Relaxed crystal structures

LaLuO3 (Pnma), relaxed in HSE06:
{"group": "Pnma", "cell": {"a": 6.01, "b": 8.399, "c": 5.811}, "sites": [["La", "4c", 0.0492, 0.25, 0.4843], ["Lu", "4a", 0, 0, 0], ["O", "4c", 0.4464, 0.25, 0.6233], ["O", "8d", 0.1966, 0.5659, 0.6951]]}

CaSnO3 (Pnma), relaxed in HSE06:
{"group": "Pnma", "cell": {"a": 5.674, "b": 7.89, "c": 5.51}, "sites": [["Ca", "4c", 0.052, 0.25, 0.4862], ["Sn", "4a", 0, 0, 0], ["O", "4c", 0.4617, 0.25, 0.6023], ["O", "8d", 0.202, 0.5538, 0.6988]]}

KCaH3 (Pnma), relaxed in HSE06:
{"group": "Pnma", "cell": {"a": 6.302, "b": 8.901, "c": 6.293}, "sites": [["K", "4c", 0.017, 0.25, 0.4962], ["Ca", "4a", 0, 0, 0], ["H", "4c", 0.4858, 0.25, 0.5588], ["H", "8d", 0.222, 0.5309, 0.7219]]}

NaMgH3 (Pnma), relaxed in HSE06:
{"group": "Pnma", "cell": {"a": 5.418, "b": 7.616, "c": 5.335}, "sites": [["Na", "4c", 0.0314, 0.25, 0.4941], ["Mg", "4a", 0, 0, 0], ["H", "4c", 0.4748, 0.25, 0.5809], ["H", "8d", 0.2067, 0.5422, 0.7053]]}

LaInO3 (Pnma), relaxed in HSE06:
{"group": "Pnma", "cell": {"a": 5.94, "b": 8.242, "c": 5.716}, "sites": [["La", "4c", 0.0545, 0.25, 0.4836], ["In", "4a", 0, 0, 0], ["O", "4c", 0.4535, 0.25, 0.6148], ["O", "8d", 0.1984, 0.5609, 0.6964]]}

NdGaO3 (Pnma), relaxed in HSE06:
{"group": "Pnma", "cell": {"a": 5.534, "b": 7.71, "c": 5.416}, "sites": [["Nd", "4c", 0.0485, 0.25, 0.4881], ["Ga", "4a", 0, 0, 0], ["O", "4c", 0.48, 0.25, 0.5823], ["O", "8d", 0.2093, 0.5441, 0.7102]]}

LaGaO3 (Pnma), relaxed in HSE06:
{"group": "Pnma", "cell": {"a": 5.509, "b": 7.779, "c": 5.505}, "sites": [["La", "4c", 0.0274, 0.25, 0.4933], ["Ga", "4a", 0, 0, 0], ["O", "4c", 0.488, 0.25, 0.572], ["O", "8d", 0.2211, 0.5387, 0.7219]]}

LiMgH3 (Pnma), relaxed in HSE06:
{"group": "Pnma", "cell": {"a": 5.121, "b": 7.298, "c": 4.936}, "sites": [["Li", "4c", 0.0407, 0.25, 0.4958], ["Mg", "4a", 0, 0, 0], ["H", "4c", 0.4248, 0.25, 0.6336], ["H", "8d", 0.1789, 0.5698, 0.6734]]}

LaZnO2F (Pnma), relaxed in HSE06:
{"group": "Pnma", "cell": {"a": 5.728, "b": 8.153, "c": 5.657}, "sites": [["La", "4c", 0.0374, 0.25, 0.4556], ["Zn", "4a", 0, 0, 0], ["F", "4c", 0.4717, 0.25, 0.6184], ["O", "8d", 0.221, 0.5653, 0.7248]]}

SrHfO3 (Pnma), relaxed in HSE06:
{"group": "Pnma", "cell": {"a": 5.801, "b": 8.166, "c": 5.764}, "sites": [["Sr", "4c", 0.0265, 0.25, 0.494], ["Hf", "4a", 0, 0, 0], ["O", "4c", 0.4837, 0.25, 0.5701], ["O", "8d", 0.2174, 0.5368, 0.7173]]}
